Relaxed point defects in Cu2CdSnSeS3 (Cm)

Each is one defect in a periodic cell, named by the atoms that it adds and removes. Nearby atoms may have rearranged, and its site needn't be the most stable one. Unless it was free, the lattice is the bulk crystal's, which may come from another functional.

One interstitial Mg atom (Cd6Cu12MgS18Se6Sn6), loosely relaxed in r2SCAN:
49
Lattice="3.9577 -7.9866 -5.5176 4.0259 -7.9866 5.5165 -7.9836 -7.9866 0.0011" pbc="T T T"
S -2.061 -13.87 -4.342
S 1.964 -9.889 -4.294
Cd -1.99 -15.916 -2.869
Sn -2.079 -19.8 -2.806
Sn -2.034 -12.011 -2.77
Cd 2.014 -11.988 -2.775
Sn 1.958 -7.923 -2.771
Cd -1.95 -8.12 -2.635
Se -0.316 -3.988 -1.457
S 0.033 -16.048 -1.362
Se 4.152 -16.008 -1.386
S -3.958 -11.923 -1.291
Se -0.085 -19.978 -1.225
Se -4.02 -15.911 -1.195
S 4.028 -11.917 -1.214
S 0.097 -7.96 -1.195
Se -0.046 -11.969 -1.131
Se -4.086 -7.885 -1.138
Cu -0.12 -5.981 -0.058
Cu 0.004 -17.879 0.018
Cu 0.038 -14.191 0.034
Cu 4.089 -13.871 -0.031
Cu -3.94 -13.799 0.031
Cu -3.99 -10.052 0.012
Cu -0.002 -1.958 -0.019
Cu -0.023 -22.089 0.063
Cu 3.981 -10.04 0.118
Cu -3.97 -5.761 0.109
Cu 0.083 -9.834 0.188
Cu 3.935 -18.127 0.258
S 2.145 -14.643 0.859
S 1.918 -5.541 0.972
S -6.014 -9.955 1.137
S -1.983 -17.863 1.185
S -1.977 -14.026 1.2
S 5.993 -14.007 1.215
S -2.002 -9.907 1.164
S -2.006 -6.045 1.227
S 1.923 -18.08 1.266
S 2.064 -9.736 1.327
Sn 1.581 -12.445 1.928
Cd 2.214 -7.479 2.393
Sn -1.989 -15.961 2.71
Cd -1.899 -11.936 2.75
Cd 5.954 -11.915 2.749
Sn -1.958 -8.012 2.697
Mg 1.873 -10.13 3.822
S -3.963 -15.961 4.207
S 0.075 -11.891 4.308

One interstitial Mg atom (Cd6Cu12MgS18Se6Sn6, charge -2), loosely relaxed in r2SCAN:
49
Lattice="3.9577 -7.9866 -5.5176 4.0259 -7.9866 5.5165 -7.9836 -7.9866 0.0011" pbc="T T T"
S -2.059 -13.865 -4.323
S 1.887 -9.968 -4.135
Cd -1.989 -15.919 -2.851
Sn -2.015 -19.877 -2.793
Cd 2.072 -12.082 -2.751
Sn -2.047 -11.958 -2.8
Sn 1.941 -7.933 -2.747
Cd -2.114 -8.008 -2.62
Se 4.173 -15.99 -1.454
S 0.079 -16.092 -1.388
Se -0.369 -4.035 -1.413
S -3.973 -11.862 -1.325
Se -4.311 -7.847 -1.285
Se -0.01 -20.127 -1.248
Se -4.016 -15.909 -1.177
S 4.089 -11.964 -1.223
Se -0.022 -11.913 -1.222
S 0.032 -7.961 -1.23
Cu 0.082 -17.972 -0.078
Cu 0.205 -14.191 -0.112
Cu 4.203 -13.936 -0.056
Cu -4.005 -9.943 -0.079
Cu -3.845 -13.739 -0.007
Cu -0.089 -6.025 -0.027
Cu -4 -5.796 0.016
Cu 4.066 -10.068 0.141
Cu -0.059 -22.156 0.2
Cu 0.122 -9.81 0.151
Cu 0.018 -2.178 0.182
Cu 3.931 -18.01 0.283
S 2.232 -14.47 0.914
S -1.774 -13.826 0.966
S 1.974 -5.619 0.98
S -1.86 -17.944 1.095
S -2.004 -9.891 1.108
S -5.965 -10.001 1.193
S -2.033 -6.066 1.194
S 1.921 -17.997 1.272
S 2.11 -9.815 1.327
S 5.963 -13.943 1.357
Sn 1.276 -12.357 1.906
Cd 2.54 -7.536 2.423
Sn -2.418 -15.836 2.484
Cd -1.865 -11.947 2.673
Sn -1.928 -8.025 2.66
Cd 5.871 -11.785 2.79
Mg 1.966 -10.063 3.943
S 0.034 -11.806 4.391
S 3.619 -8.173 4.675

One interstitial Mg atom (Cd6Cu12MgS18Se6Sn6, charge -1, atomic moments summing to 0.7 μB), loosely relaxed in r2SCAN:
49
Lattice="3.9577 -7.9866 -5.5176 4.0259 -7.9866 5.5165 -7.9836 -7.9866 0.0011" pbc="T T T"
S -2.061 -13.875 -4.359
S 1.989 -9.903 -4.258
Cd -2.018 -15.912 -2.865
Sn -2.082 -19.793 -2.804
Sn -2.035 -12.018 -2.779
Cd 2.029 -12.02 -2.786
Sn 1.948 -7.919 -2.773
Cd -1.965 -8.099 -2.646
Se -0.326 -3.968 -1.474
S -0.119 -16.082 -1.284
Se 4.319 -16.041 -1.304
S -3.964 -11.929 -1.304
Se -0.092 -20.009 -1.225
Se -0.037 -11.984 -1.155
S 4.033 -11.936 -1.207
S 0.084 -7.954 -1.204
Se 3.936 -7.927 -1.195
Se -4.08 -7.869 -1.134
Cu -0.091 -5.962 -0.103
Cu -0.009 -17.92 0.027
Cu 0.032 -14.201 0.016
Cu 4.129 -13.906 -0.04
Cu -3.926 -13.799 0.036
Cu -3.976 -10.044 0.003
Cu 0.004 -1.955 -0.02
Cu -0.024 -22.132 0.052
Cu 3.987 -10.054 0.123
Cu -3.966 -5.727 0.092
Cu 0.086 -9.832 0.167
Cu 3.947 -18.118 0.315
S 2.157 -14.619 0.844
S 1.93 -5.53 0.966
S -6.011 -9.954 1.124
S -1.993 -9.95 1.127
S -1.983 -5.956 1.136
S -1.987 -17.868 1.203
S -1.979 -14.017 1.22
S 6.016 -13.987 1.245
S 1.915 -18.075 1.273
S 2.067 -9.764 1.311
Sn 1.523 -12.452 1.935
Cd 2.199 -7.49 2.371
Sn -1.983 -15.958 2.718
Cd -1.913 -11.902 2.736
Sn -1.965 -7.979 2.745
Cd 5.944 -11.903 2.756
Mg 1.874 -10.118 3.844
S 4.015 -7.995 4.194
S 0.042 -11.839 4.318

One interstitial Mg atom (Cd6Cu12MgS18Se6Sn6, charge +1, atomic moments summing to 0.7 μB), relaxed in r2SCAN:
49
Lattice="3.9577 -7.9866 -5.5176 4.0259 -7.9866 5.5165 -7.9836 -7.9866 0.0011" pbc="T T T"
S -2.071 -13.886 -4.349
S 1.954 -9.878 -4.279
Sn -2.056 -19.843 -2.816
Cd -1.999 -15.92 -2.835
Sn -2.042 -12.006 -2.791
Cd 2.014 -12.023 -2.792
Cd -1.965 -8.094 -2.758
Sn 1.951 -7.901 -2.762
Se 4.096 -15.985 -1.384
S 0.039 -16.03 -1.34
S -3.959 -11.925 -1.297
S 4.037 -11.924 -1.259
Se -0.22 -3.943 -1.344
Se -0.069 -19.998 -1.24
Se -0.052 -11.956 -1.171
S 0.054 -7.975 -1.231
Se 3.935 -7.96 -1.171
Se -4.073 -7.875 -1.19
Cu 4.134 -13.874 -0.077
Cu -0.017 -22.114 0.027
Cu -0.044 -17.892 -0.016
Cu 0.014 -14.132 -0.002
Cu -3.923 -13.808 0.008
Cu -3.965 -10.032 -0.022
Cu -0.102 -6.032 -0.033
Cu 3.938 -10.079 0.125
Cu 0.07 -9.847 0.136
Cu -4 -5.762 0.072
Cu 0.047 -1.857 0.1
Cu 3.9 -18.028 0.262
S 2.115 -14.392 0.849
S 1.94 -5.614 0.974
S -1.998 -9.915 1.146
S 1.882 -18.082 1.217
S -2.019 -17.867 1.163
S -1.973 -14.019 1.185
S 6.002 -14.009 1.2
S -5.958 -9.969 1.155
S -2.026 -6.062 1.194
S 1.999 -10.013 1.357
Cd 2.139 -7.61 2.33
Sn 1.796 -12.439 2.366
Cd -1.98 -19.904 2.704
Sn -1.997 -15.96 2.682
Cd -1.9 -11.941 2.715
Sn -2.005 -8.022 2.667
Mg 1.947 -9.995 4.019
S 3.977 -7.995 4.161
S 0.072 -11.842 4.329

One interstitial Ni atom (Cd6Cu12NiS18Se6Sn6, charge +2, atomic moments summing to 1.8 μB), relaxed in r2SCAN:
49
Lattice="3.9577 -7.9866 -5.5176 4.0259 -7.9866 5.5165 -7.9836 -7.9866 0.0011" pbc="T T T"
S -2.032 -13.881 -4.36
S 1.943 -9.907 -4.375
Cd -1.966 -15.975 -2.911
Cd 2.042 -11.973 -2.893
Sn 1.939 -7.997 -2.854
Cd -5.942 -12.092 -2.823
Sn -2.032 -11.97 -2.837
Se -0.021 -20.013 -1.281
S 0.042 -15.984 -1.28
S 4.03 -12.011 -1.321
S -3.941 -11.935 -1.306
Se -0.03 -11.944 -1.26
S 0.043 -7.977 -1.315
Se 3.938 -7.965 -1.256
Se 3.966 -15.96 -1.231
Se -0.038 -3.959 -1.239
Se -3.96 -7.951 -1.112
Cu 3.949 -10.125 -0.051
Cu 0.003 -22.084 0.031
Cu 3.982 -18.055 0.003
Cu -0.027 -17.959 -0.029
Cu -0.03 -14.019 -0.032
Cu 3.964 -13.872 0.015
Cu -4.03 -13.824 -0.021
Cu 0.016 -9.857 -0.002
Cu 0.018 -6.084 -0.033
Cu -0.004 -1.884 0.043
Cu -3.954 -10.101 0.051
Cu -3.957 -5.824 0.074
Ni -1.476 -15.998 0.483
S -2.066 -17.999 1.097
S 1.982 -18.046 1.149
S 5.971 -14.073 1.124
S -2.072 -13.993 1.135
S 1.993 -10.056 1.15
S -1.959 -6.055 1.141
S 1.979 -5.911 1.142
S 1.967 -13.895 1.158
S -5.981 -10.07 1.152
S -1.971 -9.909 1.154
Cd 2.052 -15.976 2.644
Cd 2.082 -7.984 2.63
Sn 2.015 -11.976 2.673
Cd -1.855 -11.913 2.698
Sn -1.945 -7.974 2.658
Sn 1.983 -4.002 2.672
Sn -1.939 -15.995 2.883
S -3.923 -15.98 4.249
S 0.124 -11.968 4.237

One interstitial Ni atom (Cd6Cu12NiS18Se6Sn6), relaxed in r2SCAN:
49
Lattice="3.9577 -7.9866 -5.5176 4.0259 -7.9866 5.5165 -7.9836 -7.9866 0.0011" pbc="T T T"
S -2.034 -13.883 -4.361
S 1.943 -9.91 -4.387
Cd -1.948 -15.976 -2.896
Cd 2.048 -11.979 -2.904
Sn 1.98 -7.999 -2.852
Cd -5.911 -12.093 -2.832
Sn -2.027 -11.967 -2.834
Se -0.024 -19.984 -1.267
S 0.031 -15.975 -1.278
Se 3.947 -15.963 -1.26
S -3.926 -11.956 -1.298
Se -0.018 -11.961 -1.269
S 4.035 -11.994 -1.324
S 0.056 -7.979 -1.336
Se -0.025 -3.962 -1.256
Se -4.002 -15.958 -1.212
Se -4.014 -7.97 -1.147
Cu 0.007 -22.081 0.031
Cu 3.988 -18.061 0.002
Cu 0 -17.9 0.012
Cu 0.003 -14.059 0.011
Cu 3.982 -13.87 -0.004
Cu -3.998 -13.833 0.03
Cu 3.981 -10.128 0.008
Cu 0.019 -9.856 -0.021
Cu 0.025 -6.097 -0.04
Cu 0.002 -1.883 0.046
Cu -3.977 -10.112 0.055
Cu -3.966 -5.847 0.062
Ni -1.698 -15.975 0.463
S -2.029 -18.047 1.127
S 1.99 -18.043 1.148
S 5.97 -14.074 1.12
S -2.015 -13.907 1.141
S 1.986 -10.062 1.141
S -1.971 -9.898 1.127
S -1.956 -6.049 1.123
S 1.983 -5.918 1.141
S 1.987 -13.904 1.153
S -5.992 -10.079 1.162
Cd 2.075 -7.993 2.633
Cd 2.036 -15.977 2.66
Sn 2.01 -11.978 2.669
Cd -1.867 -11.882 2.698
Sn -2.009 -7.969 2.654
Sn 1.993 -4.014 2.683
Sn -1.979 -15.986 2.816
S -3.93 -15.977 4.25
S 0.125 -11.971 4.235

One interstitial Ni atom (Cd6Cu12NiS18Se6Sn6, charge +1, atomic moments summing to 0.9 μB), loosely relaxed in r2SCAN:
49
Lattice="3.9577 -7.9866 -5.5176 4.0259 -7.9866 5.5165 -7.9836 -7.9866 0.0011" pbc="T T T"
S -2.088 -13.896 -4.393
S 1.862 -9.999 -4.402
Cd -2.003 -15.971 -2.897
Cd 2.027 -12.104 -2.856
Sn -2.046 -11.981 -2.865
Sn 1.995 -8.037 -2.643
Se -0.039 -19.921 -1.3
S 0.025 -15.965 -1.349
Se 3.922 -15.946 -1.265
S -3.917 -11.976 -1.284
Se -0.054 -11.955 -1.269
S 4.019 -11.931 -1.339
S 0.01 -7.989 -1.287
Se -0.058 -4.016 -1.267
Se -4.047 -7.981 -1.248
Se -3.987 -15.96 -1.129
Cu -0.086 -21.994 -0.063
Cu 3.931 -18.1 -0.054
Cu 0.004 -14.079 -0.051
Cu -0.01 -17.828 -0.027
Cu 3.946 -13.8 -0.036
Cu -4.017 -10.077 -0.002
Cu -0.024 -9.873 0.021
Cu -0.015 -6.118 0.021
Cu -4.034 -5.886 -0.002
Cu -0.055 -1.931 -0.016
Cu -3.972 -13.831 0.056
Cu 4.002 -10.111 0.052
Ni 6.441 -15.947 0.489
S 1.961 -18.049 1.126
S -1.988 -17.92 1.136
S -1.975 -14.068 1.128
S 1.967 -13.903 1.128
S 5.906 -13.941 1.107
S -6.023 -10.062 1.131
S 1.974 -10.082 1.141
S -2.03 -9.918 1.125
S -2.035 -6.099 1.105
S 1.977 -5.908 1.138
Sn -1.968 -15.987 2.64
Cd 2.044 -15.981 2.612
Cd -1.914 -11.997 2.598
Sn -2.028 -8.009 2.647
Cd 2.033 -8 2.592
Cd -1.89 -19.904 2.722
Sn 1.964 -11.998 2.663
Sn 1.969 -3.987 2.653
S -3.934 -15.973 4.211
S 0.06 -12.003 4.188

One interstitial Ni atom (Cd6Cu12NiS18Se6Sn6, charge +3, atomic moments summing to 0.9 μB), loosely relaxed in r2SCAN:
49
Lattice="3.9577 -7.9866 -5.5176 4.0259 -7.9866 5.5165 -7.9836 -7.9866 0.0011" pbc="T T T"
S -2.036 -13.927 -4.389
S 1.942 -9.923 -4.344
Cd -1.97 -16.027 -2.932
Cd 2.053 -12.024 -2.887
Sn -2.024 -12.064 -2.816
Sn 1.984 -7.996 -2.832
S -3.949 -12.039 -1.313
Se -0.015 -12.012 -1.254
S 4.033 -11.968 -1.307
S 0.081 -7.989 -1.296
Se -0.055 -19.939 -1.218
S 0.003 -15.911 -1.23
Se 4.013 -15.874 -1.237
Se -4.043 -7.992 -1.231
Se 3.982 -7.988 -1.242
Se -0.045 -3.969 -1.223
Ni 1.926 -16.754 -0.71
Cu -4.046 -10.145 -0.076
Cu 0.018 -9.913 -0.063
Cu -0.007 -22.054 -0.005
Cu 4.002 -18.02 0.012
Cu -0.143 -17.823 0.044
Cu -4.016 -13.896 0.029
Cu 3.991 -13.804 0.047
Cu 3.976 -10.089 -0.007
Cu 0.011 -6.082 -0.024
Cu -4.021 -5.86 -0.04
Cu -0.027 -1.876 0.026
Cu -0.059 -14.06 0.065
S -2.016 -9.995 1
S -5.997 -10.107 1.136
S 1.972 -10.08 1.13
S -2.013 -6.068 1.079
S 1.967 -18.033 1.177
S -2.069 -17.913 1.205
S 5.99 -14.066 1.153
S -2.041 -14.04 1.197
S 1.972 -13.888 1.176
S 1.967 -5.928 1.158
Sn -1.932 -8.059 2.441
Cd 2.181 -8.027 2.57
Cd -1.934 -20.009 2.663
Sn -2.01 -15.973 2.702
Cd 2.086 -15.944 2.702
Sn 1.995 -11.971 2.697
Cd -1.934 -11.944 2.668
Sn 1.993 -4.018 2.691
S -3.915 -15.973 4.242
S 0.076 -11.946 4.221

One interstitial N atom (Cd6Cu12NS18Se6Sn6, charge -3), loosely relaxed in r2SCAN:
49
Lattice="3.9577 -7.9866 -5.5176 4.0259 -7.9866 5.5165 -7.9836 -7.9866 0.0011" pbc="T T T"
S 1.907 -9.998 -4.51
S -1.992 -13.856 -4.371
Sn 2.163 -8.011 -3.035
Cd 1.979 -11.956 -2.91
Sn -2.356 -11.828 -2.903
Cd -2.158 -15.85 -2.82
Sn 5.863 -11.881 -2.781
Cd -5.752 -12.195 -2.65
S 0.008 -15.932 -1.386
Se 4.006 -15.876 -1.403
Se -0.151 -11.946 -1.426
Se -4.145 -8.089 -1.359
S 0.141 -8.001 -1.443
Se -0.045 -19.94 -1.3
S 3.959 -11.786 -1.258
Se -0.064 -4.008 -1.296
Se 3.877 -8.001 -1.037
S -3.954 -12.305 -0.856
Cu 4.026 -18.018 -0.215
Cu 0.075 -17.809 -0.065
Cu 0.059 -14.009 -0.132
Cu 3.934 -13.766 -0.111
Cu -4.052 -10.186 -0.053
Cu -0.034 -9.887 -0.134
Cu -0.04 -6.165 -0.112
Cu -4.012 -6.004 -0.077
Cu 0.006 -21.985 0.107
Cu 0.043 -1.948 0.054
Cu 4.083 -9.978 0.439
Cu -3.992 -14.064 0.605
S 2.108 -17.903 0.944
S 1.988 -13.986 1.104
S 5.886 -13.975 1.06
S -2.035 -9.838 1.081
S -2.022 -6.055 1.089
N -3.897 -15.96 1.229
S 1.848 -10.209 1.16
S -5.994 -9.979 1.226
S -1.748 -18.181 1.294
S -1.74 -13.894 1.256
S 1.776 -5.797 1.259
Sn -2.236 -16.032 2.508
Sn 1.954 -12.09 2.638
Cd -1.906 -11.831 2.644
Cd 2.276 -8.041 2.614
Sn -2.021 -7.949 2.623
Cd 2.057 -16.049 2.665
S 0.081 -12.042 4.211
S -3.865 -15.962 4.425

One interstitial N atom (Cd6Cu12NS18Se6Sn6, charge -1), loosely relaxed in r2SCAN:
49
Lattice="3.9577 -7.9866 -5.5176 4.0259 -7.9866 5.5165 -7.9836 -7.9866 0.0011" pbc="T T T"
N 2.352 -9.087 -4.493
S -2.032 -13.879 -4.398
S 1.177 -10.276 -4.143
Sn 2.119 -7.76 -2.987
Cd -1.95 -15.949 -2.899
Cd 2.048 -12.167 -2.865
Sn -2.056 -11.961 -2.865
S 0.178 -7.899 -1.429
Se -0.039 -19.869 -1.338
S 0.068 -15.953 -1.346
S -3.953 -11.971 -1.311
S 4.041 -11.957 -1.337
Se -3.983 -7.998 -1.324
Se 3.987 -16.014 -1.192
Se -3.986 -15.919 -1.247
Se -0.094 -11.996 -1.223
Se -0.173 -3.794 -1.099
Cu 3.632 -18.253 -0.214
Cu 0.087 -9.807 -0.147
Cu 0.035 -6.041 -0.096
Cu 0.003 -21.94 -0.04
Cu -0.187 -17.8 -0.026
Cu 0.071 -14.104 -0.004
Cu -3.992 -13.835 0.009
Cu 4.035 -13.836 0.01
Cu -3.913 -10.079 -0.036
Cu 3.939 -10.076 -0.023
Cu -3.965 -5.943 0.007
Cu 0.081 -1.603 0.233
S 1.756 -18.058 1.1
S -1.966 -14.046 1.063
S 2.032 -13.887 1.137
S -5.904 -10.041 1.114
S 1.969 -10.046 1.146
S -1.919 -9.883 1.06
S -1.965 -6.185 1.11
S 1.983 -5.922 1.141
S -2.11 -17.822 1.176
S 6.017 -13.719 1.158
Cd -1.985 -11.966 2.483
Cd 2.178 -16.02 2.583
Sn 1.974 -3.982 2.626
Sn -1.996 -15.88 2.658
Sn 1.965 -11.972 2.689
Sn -1.941 -8.05 2.68
Cd 2.097 -7.997 2.675
Cd -2.042 -19.78 2.809
S -0.032 -12.126 4.074
S -3.868 -15.857 4.208

One interstitial N atom (Cd6Cu12NS18Se6Sn6, charge +1), relaxed in r2SCAN:
49
Lattice="3.9577 -7.9866 -5.5176 4.0259 -7.9866 5.5165 -7.9836 -7.9866 0.0011" pbc="T T T"
S 1.952 -9.976 -4.354
S -2.064 -13.887 -4.348
Sn -2.066 -11.957 -2.854
Cd -2.01 -15.946 -2.828
Cd 1.988 -12.025 -2.847
Sn 1.913 -8.1 -2.805
Cd 1.978 -4.325 -2.73
Se -0.021 -20.008 -1.276
S 0.031 -15.935 -1.294
Se 3.904 -15.93 -1.251
S -3.968 -11.927 -1.308
S 3.996 -11.937 -1.257
Se -4.165 -7.964 -1.33
S -0.009 -7.955 -1.304
Se -0.092 -11.942 -1.242
Se 3.906 -7.968 -1.189
Se -0.093 -3.949 -1.212
Cu 4.039 -18.057 -0.033
Cu 0.129 -17.824 -0.042
Cu -0.034 -14.044 -0.001
Cu -4.076 -13.797 0.016
Cu 3.923 -13.835 0.031
Cu -4.05 -10.05 -0.014
Cu -0.037 -9.833 -0.004
Cu -0.047 -6.082 0.014
Cu -4.034 -5.878 -0.028
Cu 0.001 -1.841 0.035
Cu -0.041 -22.037 0.104
Cu 4.102 -10.123 0.166
S -1.707 -18.434 0.965
S 2.057 -18.018 1.136
S -2.064 -13.978 1.1
S 1.926 -10.045 1.133
S -2.056 -9.847 1.113
S -2.061 -6.058 1.131
S 5.905 -14.2 1.159
S 1.928 -13.872 1.16
S -6.015 -10.024 1.182
S 1.921 -5.871 1.184
N -2.84 -17.533 1.745
Cd 1.998 -15.947 2.65
Cd -1.918 -11.908 2.589
Sn -2.225 -15.787 2.714
Sn 1.964 -11.96 2.682
Sn -2.034 -7.958 2.666
Cd 2.028 -7.98 2.652
Sn 1.969 -3.954 2.703
S 0.049 -11.961 4.194
S 3.951 -7.909 4.312

One interstitial N atom (Cd6Cu12NS18Se6Sn6, charge -2, atomic moments summing to 0.8 μB), loosely relaxed in r2SCAN:
49
Lattice="3.9577 -7.9866 -5.5176 4.0259 -7.9866 5.5165 -7.9836 -7.9866 0.0011" pbc="T T T"
S -2.098 -13.957 -4.375
S 2.04 -10.01 -4.381
Sn 1.925 -7.996 -2.982
Cd -1.882 -15.963 -2.792
Sn -2.018 -12.049 -2.807
Cd 1.95 -11.939 -2.712
S 0.18 -15.94 -1.372
S 0.078 -8.01 -1.432
S -3.962 -12.01 -1.325
S 4.082 -11.975 -1.324
Se -4.014 -8.006 -1.306
Se 3.904 -8.001 -1.31
Se -0.058 -19.95 -1.221
Se -0.011 -4.189 -1.17
Se -0.121 -11.807 -1.095
Se 3.878 -16.013 -0.84
Cu 0.016 -22.155 -0.096
Cu 0.041 -14.054 -0.09
Cu 0.02 -1.977 -0.109
Cu 0.03 -17.78 -0.041
Cu -3.936 -13.897 -0.031
Cu -4.095 -10.128 -0.033
Cu 4.045 -10.099 -0.013
Cu -4.085 -5.91 -0.009
Cu 4.043 -18.254 0.099
Cu 4.016 -13.774 0.067
Cu -0.04 -9.691 0.392
Cu -0.067 -6.326 0.358
S 1.975 -18.175 1.141
S -1.963 -17.918 1.143
S -1.965 -14.117 1.114
S 6.056 -13.989 1.104
S -6.046 -9.982 1.143
S 1.972 -13.918 1.159
S 2.117 -10.203 1.204
S -2.229 -10.063 1.231
S 2.113 -5.809 1.173
S -2.217 -5.907 1.261
N -0.015 -7.992 1.372
Cd 2.124 -16.055 2.535
Sn -5.956 -11.912 2.645
Sn -1.692 -7.998 2.597
Cd -1.952 -19.978 2.663
Sn -2.02 -16.006 2.661
Cd -1.959 -12.083 2.652
Sn 2.034 -12.066 2.726
Cd 1.781 -8.002 2.709
S 3.998 -8.054 4.119
S 0.068 -12.027 4.181

One interstitial N atom (Cd12Cu24NS36Se12Sn12, atomic moments summing to 0.8 μB), loosely relaxed in r2SCAN:
97
Lattice="-12.0095 0 -5.5154 0.0683 -7.9866 11.0342 0.0683 7.9866 11.0342" pbc="T T T"
Cd -9.959 0.019 -2.877
S -7.964 0.018 -1.286
Se -4.042 -0.047 -1.203
Se -11.963 0.073 -1.174
Cu -8.112 -1.889 -0.058
Cu -8.002 1.898 0.015
Cu -11.935 2.172 0.073
S -10.054 -1.906 1.144
S -6.2 -2.115 1.164
S -9.959 1.983 1.227
S -5.999 2.057 1.153
N -1.496 -1.342 1.337
Cd -9.92 -3.986 2.614
Cd -5.86 -0.039 2.625
Sn -9.991 0.01 2.672
Sn -1.867 0.204 2.67
Cd -10.016 4.036 2.762
S -7.943 -4.018 4.224
S -11.903 0.028 4.19
Se -7.987 -0.013 4.237
S -3.831 0.003 4.152
S -7.919 3.996 4.224
Se -4.095 -4.061 4.346
Se -4.043 3.992 4.298
Cu -11.922 -6.019 5.493
Cu -7.978 -2.11 5.49
Cu -0.012 -2.103 5.491
Cu -3.969 -1.88 5.471
Cu -11.917 1.934 5.461
Cu -3.918 1.857 5.503
Cu -7.957 2.093 5.488
Cu -7.902 5.878 5.515
Cu -7.923 -5.884 5.555
Cu -11.912 6.338 5.74
S -1.996 -2.071 6.648
S -5.971 -1.929 6.626
S -5.953 1.857 6.612
S -9.953 2.069 6.644
S -5.948 -6.117 6.711
S -9.948 -5.893 6.672
S -9.964 -2.071 6.658
S -1.949 2.103 6.686
S -9.878 5.919 6.682
S -5.928 6.065 6.669
Cd -5.928 -3.988 8.13
Cd -9.907 0.002 8.146
Cd -1.914 0.004 8.143
Cd -5.984 3.938 8.055
Sn -9.979 -3.978 8.2
Sn -1.998 -3.99 8.171
Sn -5.988 -0.03 8.171
Sn -9.989 3.98 8.171
Sn -2.003 3.999 8.241
Sn -5.978 7.938 8.232
S -3.997 3.862 9.648
S -3.909 -4.01 9.693
Se 0.009 -3.944 9.741
S -7.89 -0.005 9.711
S -11.89 4 9.715
S -11.866 -3.963 9.761
Se -7.989 -3.993 9.783
Se -4.001 -0.037 9.761
Se -8.009 3.979 9.753
Se -0.084 4.135 9.918
Cu -4.284 5.758 10.847
Cu -3.945 -5.871 11.021
Cu -3.954 -2.134 11.014
Cu -7.939 -1.881 11.016
Cu 0.069 -1.86 11.008
Cu -7.921 1.877 11.005
Cu -11.884 2.121 11.037
Cu -11.888 -2.087 11.077
Cu -3.952 2.051 11.063
S -1.922 -5.908 12.149
S -1.943 -1.954 12.145
S -1.931 1.776 12.132
S -5.944 -2.094 12.178
S -9.904 -1.923 12.22
S -9.901 1.918 12.173
S -5.948 2.047 12.191
S -2.756 5.648 12.503
Sn -5.956 -4.009 13.711
Cd -1.888 -3.933 13.736
Sn -1.948 -0.086 13.701
Sn -9.918 0.016 13.715
Cd -5.87 -0.028 13.679
Sn -5.973 3.958 13.729
Cd -1.921 3.653 13.795
S -3.85 -0.025 15.239
Se -7.937 0.007 15.318
Se 0.039 0.001 15.305
S -11.812 0.065 15.253
Cu -3.847 -1.882 16.569
Cu -3.874 1.818 16.6
S -1.885 -2.078 17.734
S -1.878 2.054 17.712
Cd -1.826 -0.009 19.224

One interstitial Fe atom (Cd6Cu12FeS18Se6Sn6, charge +2, atomic moments summing to 3.8 μB), loosely relaxed in r2SCAN:
49
Lattice="3.9577 -7.9866 -5.5176 4.0259 -7.9866 5.5165 -7.9836 -7.9866 0.0011" pbc="T T T"
S -2.067 -13.907 -4.387
S 1.971 -9.927 -4.409
Cd -1.995 -15.96 -2.878
Cd -5.828 -12.172 -2.86
Sn -2.027 -11.993 -2.86
Cd 2.013 -11.981 -2.893
Sn 1.953 -8.04 -2.855
S 0.009 -15.982 -1.317
Se -0.046 -11.979 -1.264
S 4.002 -11.952 -1.314
S -3.907 -11.944 -1.298
S 0.041 -7.983 -1.336
Se -0.078 -4.042 -1.29
Se -0.1 -20.054 -1.249
Se 3.873 -15.954 -1.221
Se -4.01 -7.962 -1.22
Se 3.927 -7.947 -1.243
Cu 0.418 -17.944 -0.359
Cu -0.087 -9.862 -0.062
Cu 0.01 -1.906 -0.05
Cu -0.033 -22.155 0.047
Cu 4.008 -18.074 0.008
Cu -0.005 -14.096 -0.028
Cu -3.992 -13.832 -0.01
Cu 3.97 -13.833 -0.024
Cu -3.995 -10.076 0.006
Cu 3.882 -10.06 -0.041
Cu -4.014 -5.873 0.022
Cu -0.022 -6.228 0.09
S 5.937 -14.128 1.113
S -2.006 -14.003 1.096
S 1.969 -13.924 1.093
S -6.004 -10.013 1.117
S -2.024 -9.895 1.147
S -2.027 -6.066 1.144
S 1.969 -5.799 1.087
S 2.024 -18.044 1.164
S 1.911 -10.044 1.19
S -2.239 -17.938 1.311
Cd 2.064 -15.967 2.627
Sn -1.883 -15.854 2.64
Cd -1.979 -11.954 2.641
Cd 1.849 -7.784 2.59
Sn 1.824 -12.097 2.669
Fe 3.833 -10.024 2.701
Sn -2.045 -7.979 2.664
Sn 1.942 -3.913 2.665
S 4.041 -8.034 4.071
S 0.004 -11.973 4.251

One interstitial Fe atom (Cd6Cu12FeS18Se6Sn6, charge +4, atomic moments summing to 3.7 μB), loosely relaxed in r2SCAN:
49
Lattice="3.9577 -7.9866 -5.5176 4.0259 -7.9866 5.5165 -7.9836 -7.9866 0.0011" pbc="T T T"
S -2.057 -13.891 -4.358
S 1.937 -9.917 -4.403
Cd -1.973 -15.942 -2.851
Cd -5.763 -12.201 -2.91
Cd 2.053 -11.949 -2.87
Sn -2.014 -11.977 -2.839
Sn 1.981 -8.043 -2.835
S 0.002 -15.946 -1.271
S 4.033 -11.965 -1.284
S -3.907 -11.924 -1.283
S 0.064 -7.878 -1.318
Se -0.017 -3.95 -1.329
Se -0.084 -19.954 -1.215
Se 3.878 -15.953 -1.201
Se -0.024 -11.92 -1.245
Se -3.952 -7.929 -1.172
Se 3.948 -7.945 -1.211
Cu -0.463 -9.789 -0.328
Cu 0.003 -22.072 -0.012
Cu 3.956 -18.056 0.02
Cu 0.009 -17.852 -0.008
Cu -0.013 -14.031 -0.028
Cu -3.999 -13.816 -0.018
Cu 3.983 -13.845 0.01
Cu -4.034 -10.054 0.01
Cu 4.051 -10.067 -0.033
Cu -0.019 -1.858 -0.013
Cu -0.013 -6.108 0.102
Cu -4.011 -5.84 0.053
S 5.984 -14.153 1.089
S -2.01 -13.927 1.097
S 1.968 -13.92 1.102
S -6.023 -9.993 1.14
S 1.987 -5.785 1.115
S 1.962 -18.046 1.162
S -2.08 -9.863 1.188
S -2.015 -6.029 1.169
S -2.024 -17.868 1.276
S 2.191 -10.045 1.344
Cd 2.106 -15.986 2.623
Cd 1.853 -7.759 2.629
Sn -1.782 -15.73 2.661
Sn 1.839 -12.137 2.71
Sn -6.012 -11.891 2.687
Cd -1.974 -11.91 2.677
Fe 4.078 -9.926 2.702
Sn -2.062 -7.944 2.702
S -3.89 -16.004 4.084
S 0.014 -11.959 4.272
